Relaxed surfaces of Ti2MnCo (Fm-3m)

Miller indices refer to the conventional cell with roughly a = 5.9 Å. A slab's termination, or an adsorbate's site, needn't be the most stable one. Unless it was free, the lattice is the bulk crystal's, which may come from another functional.

A (110) slab (6 Co, 6 Mn and 12 Ti atoms), relaxed in r2SCAN:
24
Lattice="4.1779 0 0 0 5.9084 0 0 0 25.1447" pbc="T T F"
Mn 2.089 2.954 7.168
Ti 0 1.389 7.299
Ti 0 4.519 7.299
Co 2.089 0 7.488
Mn 0 0 9.409
Ti 2.089 1.469 9.441
Co 0 2.954 9.391
Ti 2.089 4.439 9.441
Co 2.089 0 11.516
Ti 0 1.483 11.525
Mn 2.089 2.954 11.533
Ti 0 4.425 11.525
Mn 0 0 13.612
Ti 2.089 1.471 13.62
Co 0 2.954 13.629
Ti 2.089 4.437 13.62
Ti 0 1.485 15.703
Mn 2.089 2.954 15.735
Ti 0 4.423 15.703
Co 2.089 0 15.753
Co 0 2.954 17.657
Ti 2.089 1.565 17.846
Ti 2.089 4.343 17.846
Mn 0 0 17.977

A (111) slab (6 Co, 6 Mn and 12 Ti atoms), relaxed in r2SCAN with the first 8 atoms held:
24
Lattice="4.1779 0 0 0 7.2363 0 0 0 24.0808" pbc="T T F"
Ti 0 2.412 10.761
Ti 2.089 6.03 10.761
Co 0 0 11.614
Co 2.089 3.618 11.614
Ti 2.089 1.206 12.467
Ti 0 4.824 12.467
Mn 0 2.412 13.32
Mn 2.089 6.03 13.32
Ti 2.089 1.21 7.49
Ti 0 4.828 7.49
Co 0 2.411 8.334
Co 2.089 6.029 8.334
Ti 2.089 3.617 9.02
Ti 0 7.235 9.02
Mn 2.089 1.207 9.858
Mn 0 4.825 9.858
Ti 2.089 3.6 14.14
Ti 0 7.218 14.14
Co 2.089 1.164 15.077
Co 0 4.782 15.077
Ti 0 2.384 15.713
Ti 2.089 6.002 15.713
Mn 2.089 3.574 16.937
Mn 0 7.193 16.937

A (100) slab (4 Co, 4 Mn and 8 Ti atoms, net moment 3 μB), relaxed in r2SCAN with the first 8 atoms held:
16
Lattice="4.1779 0 0 0 4.1779 0 0 0 25.0397" pbc="T T F"
Ti 2.089 0 10.304
Ti 0 2.089 10.304
Co 0 0 11.781
Mn 2.089 2.089 11.781
Ti 2.089 0 13.258
Ti 0 2.089 13.258
Mn 0 0 14.735
Co 2.089 2.089 14.735
Ti 2.089 0 7.381
Ti 0 2.089 7.381
Mn 0 0 8.723
Co 2.089 2.089 8.796
Ti 2.089 0 16.252
Ti 0 2.089 16.252
Co 0 0 17.563
Mn 2.089 2.089 18.106

A (331) slab (16 Co, 16 Mn and 32 Ti atoms), relaxed in r2SCAN:
64
Lattice="4.1779 0 0 0 18.2109 0 0 0 25.5438" pbc="T T F"
Mn 2.089 1.88 7.303
Ti 0 3.863 7.656
Ti 2.089 13.014 7.846
Mn 0 17.68 7.879
Co 2.089 5.201 8.058
Ti 0 6.586 8.174
Co 0 14.457 8.237
Mn 2.089 8.257 8.438
Ti 2.089 15.766 8.388
Ti 0 9.849 8.968
Co 0 1.861 9.317
Ti 2.089 0.358 9.367
Co 2.089 11.122 9.46
Ti 2.089 3.31 9.649
Ti 0 12.553 9.748
Mn 0 4.763 9.896
Mn 2.089 13.951 10.069
Ti 2.089 6.222 10.268
Ti 0 15.418 10.441
Co 0 7.714 10.547
Co 2.089 16.731 10.895
Ti 2.089 9.14 10.996
Ti 0 18.187 11.23
Mn 0 10.555 11.359
Mn 2.089 1.395 11.489
Ti 0 2.857 11.721
Ti 2.089 11.999 11.771
Co 2.089 4.306 11.985
Co 0 13.442 12.138
Ti 0 5.777 12.29
Ti 2.089 14.863 12.546
Mn 2.089 7.202 12.652
Mn 0 16.28 12.891
Ti 0 8.62 12.998
Ti 2.089 17.705 13.253
Co 2.089 10.04 13.406
Co 0 0.966 13.559
Ti 2.089 2.415 13.823
Ti 0 11.483 13.773
Mn 0 3.876 14.055
Mn 2.089 12.928 14.185
Ti 2.089 5.296 14.314
Ti 0 14.342 14.548
Co 0 6.751 14.649
Co 2.089 15.768 14.997
Ti 2.089 8.064 15.103
Ti 0 17.261 15.275
Mn 0 9.531 15.475
Mn 2.089 0.509 15.648
Ti 2.089 10.929 15.796
Ti 0 1.962 15.894
Co 0 12.36 16.084
Co 2.089 3.411 16.227
Ti 0 4.914 16.177
Ti 2.089 13.634 16.576
Mn 0 15.226 17.106
Ti 0 7.716 17.157
Co 2.089 9.026 17.307
Ti 2.089 16.896 17.37
Co 0 0.071 17.485
Mn 2.089 5.802 17.665
Ti 0 10.468 17.698
Ti 2.089 1.409 17.887
Mn 0 3.39 18.241

A (210) slab (16 Co, 16 Mn and 32 Ti atoms), relaxed in r2SCAN:
64
Lattice="5.9084 0 0 0 13.2116 0 0 0 25.2693" pbc="T T F"
Ti 1.559 12.754 7.408
Ti 4.35 12.754 7.408
Mn 2.954 4.638 7.729
Mn 0 10.626 7.695
Co 2.954 10.72 8.071
Co 0 4.029 8.157
Ti 1.569 8.621 8.603
Ti 4.339 8.621 8.603
Ti 1.456 2.111 8.693
Ti 4.452 2.111 8.693
Mn 0 6.518 8.925
Co 0 0.086 9.305
Mn 2.954 0.111 9.278
Co 2.954 6.679 9.409
Ti 1.488 11.278 9.944
Ti 4.42 11.278 9.944
Ti 1.495 4.607 10.054
Ti 4.413 4.607 10.054
Co 0 9.239 10.532
Mn 2.954 9.261 10.564
Mn 0 2.655 10.675
Co 2.954 2.656 10.699
Ti 1.472 0.68 11.328
Ti 4.436 0.68 11.328
Ti 1.485 7.271 11.286
Ti 4.424 7.271 11.286
Mn 0 11.9 11.936
Co 2.954 11.899 11.934
Co 0 5.273 12.013
Mn 2.954 5.283 12.022
Ti 1.469 9.919 12.565
Ti 4.439 9.919 12.565
Ti 1.485 3.294 12.704
Ti 4.423 3.294 12.704
Mn 0 7.93 13.247
Co 0 1.313 13.336
Mn 2.954 1.313 13.334
Co 2.954 7.939 13.257
Ti 1.482 12.532 13.942
Ti 4.426 12.532 13.942
Ti 1.469 5.942 13.983
Ti 4.439 5.942 13.983
Co 0 10.556 14.57
Mn 2.954 10.557 14.594
Mn 0 3.951 14.706
Co 2.954 3.974 14.738
Ti 1.459 8.606 15.216
Ti 4.449 8.606 15.216
Ti 1.466 1.934 15.326
Ti 4.442 1.934 15.326
Co 0 6.534 15.86
Mn 0 13.101 15.991
Co 2.954 13.127 15.964
Mn 2.954 6.694 16.343
Ti 1.498 11.102 16.577
Ti 4.411 11.102 16.577
Ti 1.385 4.591 16.666
Ti 4.523 4.591 16.666
Co 2.954 9.184 17.112
Co 0 2.492 17.199
Mn 0 8.575 17.541
Mn 2.954 2.587 17.575
Ti 1.396 0.458 17.861
Ti 4.513 0.458 17.861

A (311) slab (12 Co, 12 Mn and 24 Ti atoms), relaxed in r2SCAN:
48
Lattice="7.2363 0 0 -2.4121 8 0 0 0 25.3887" pbc="T T F"
Mn 1.606 0.461 7.022
Ti 3.452 3.421 7.67
Ti 2.346 7.058 7.677
Co 1.366 2.515 8.419
Co 0.141 6.659 8.436
Ti 6.156 1.825 8.607
Ti 4.916 5.873 8.674
Mn 3.657 1.106 8.906
Mn 2.475 5.109 9.073
Ti 0.013 4.367 9.452
Ti 1.162 0.348 9.637
Co 4.837 3.628 9.906
Co 3.587 7.639 9.965
Ti 2.421 2.941 10.486
Ti 1.213 6.886 10.51
Mn -0.027 2.186 10.868
Mn -1.224 6.164 10.883
Ti 4.85 1.464 11.36
Ti 3.658 5.466 11.375
Co 2.408 0.722 11.805
Co 1.198 4.724 11.79
Ti -1.189 4.002 12.193
Ti 7.222 -0.001 12.258
Mn 3.625 3.267 12.682
Mn 2.407 7.28 12.706
Ti 1.222 2.547 13.131
Ti -0.015 6.544 13.196
Co 6.036 1.824 13.584
Co 4.834 5.823 13.599
Ti 3.595 1.083 14.029
Ti 2.374 5.081 14.014
Mn 1.235 0.361 14.521
Mn 0.019 4.383 14.505
Ti 4.818 3.661 14.879
Ti 3.61 7.605 14.903
Co 2.445 2.907 15.424
Co 1.195 6.919 15.483
Ti 0.046 2.199 15.751
Ti -1.218 6.18 15.937
Mn 3.556 5.437 16.314
Mn 4.788 1.441 16.485
Ti 1.114 4.673 16.714
Ti 2.287 0.722 16.781
Co 7.076 0.031 16.97
Co 5.89 3.887 16.952
Ti 3.683 3.491 17.711
Ti 2.58 7.122 17.718
Mn -0.396 2.087 18.367

A (211) slab (10 Co, 10 Mn and 20 Ti atoms), relaxed in r2SCAN:
40
Lattice="4.1779 0 0 0 10.2336 0 0 0 25.5544" pbc="T T F"
Mn 0 10.123 7.142
Ti 0 2.637 7.199
Ti 0 7.478 7.376
Co 0 5.025 7.602
Ti 2.089 0.879 8.516
Mn 2.089 3.372 8.485
Ti 2.089 5.939 8.533
Co 2.089 8.516 8.512
Co 0 1.698 9.711
Mn 0 6.846 9.711
Ti 0 9.374 9.733
Ti 0 4.238 9.791
Mn 2.089 0.004 10.946
Ti 2.089 7.689 10.942
Ti 2.089 2.528 10.989
Co 2.089 5.123 10.977
Ti 0 0.85 12.163
Mn 0 3.407 12.192
Ti 0 5.973 12.175
Co 0 8.531 12.166
Co 2.089 1.703 13.388
Ti 2.089 4.261 13.379
Mn 2.089 6.827 13.363
Ti 2.089 9.384 13.392
Ti 0 2.545 14.612
Co 0 5.111 14.577
Ti 0 7.705 14.565
Mn 0 10.23 14.608
Ti 2.089 0.859 15.822
Mn 2.089 3.387 15.843
Ti 2.089 5.996 15.763
Co 2.089 8.535 15.843
Co 0 1.718 17.042
Ti 0 4.295 17.022
Ti 0 9.355 17.038
Mn 0 6.862 17.069
Co 2.089 5.208 17.952
Ti 2.089 2.756 18.179
Mn 2.089 0.11 18.412
Ti 2.089 7.597 18.355

A (111) slab (18 Co, 18 Mn and 36 Ti atoms), relaxed in r2SCAN with the first 30 atoms held:
72
Lattice="7.2363 0 0 0 12.5336 0 0 0 24.9336" pbc="T T F"
Mn 2.412 0 10.761
Mn 6.03 2.089 10.761
Mn 2.412 4.178 10.761
Mn 6.03 6.267 10.761
Mn 2.412 8.356 10.761
Mn 6.03 10.445 10.761
Ti 0 0 11.614
Ti 3.618 2.089 11.614
Ti 0 4.178 11.614
Ti 3.618 6.267 11.614
Ti 0 8.356 11.614
Ti 3.618 10.445 11.614
Co 4.824 0 12.467
Co 1.206 2.089 12.467
Co 4.824 4.178 12.467
Co 1.206 6.267 12.467
Co 4.824 8.356 12.467
Co 1.206 10.445 12.467
Ti 2.412 0 13.32
Ti 6.03 2.089 13.32
Ti 2.412 4.178 13.32
Ti 6.03 6.267 13.32
Ti 2.412 8.356 13.32
Ti 6.03 10.445 13.32
Mn 0 0 14.172
Mn 3.618 2.089 14.172
Mn 0 4.178 14.172
Mn 3.618 6.267 14.172
Mn 0 8.356 14.172
Mn 3.618 10.445 14.172
Mn 3.478 6.467 6.591
Mn 7.096 8.154 6.591
Mn 1.053 5.923 7.276
Mn 4.671 8.699 7.276
Ti 5.909 6.235 8.235
Ti 2.291 8.387 8.236
Ti 2.39 0.021 8.35
Ti 6.007 2.068 8.35
Ti 2.562 4.025 8.309
Ti 6.18 10.597 8.309
Co 0.025 4.182 9.105
Co 3.571 6.278 9.089
Co 7.189 8.345 9.089
Co 3.643 10.44 9.105
Co 0.022 0.031 9.223
Co 3.64 2.058 9.224
Ti 1.203 2.096 9.899
Ti 4.853 4.169 9.932
Ti 1.185 6.23 9.933
Ti 4.803 8.392 9.933
Ti 1.235 10.454 9.932
Ti 4.821 12.526 9.899
Ti 1.2 2.092 15.008
Ti 4.825 4.208 14.983
Ti 1.21 6.271 15.034
Ti 4.828 8.352 15.034
Ti 1.206 10.415 14.983
Ti 4.818 12.53 15.008
Co 6.019 6.293 15.716
Co 2.401 8.33 15.715
Co 2.369 4.184 15.801
Co 5.987 10.438 15.802
Co 2.447 0.038 15.911
Co 6.067 2.052 15.911
Ti 3.698 2.27 16.591
Ti 7.122 4.324 16.596
Ti 3.64 6.28 16.576
Ti 0.023 8.342 16.576
Ti 3.504 10.297 16.596
Ti 0.078 12.353 16.592
Mn 4.812 0.03 17.623
Mn 1.197 2.058 17.624
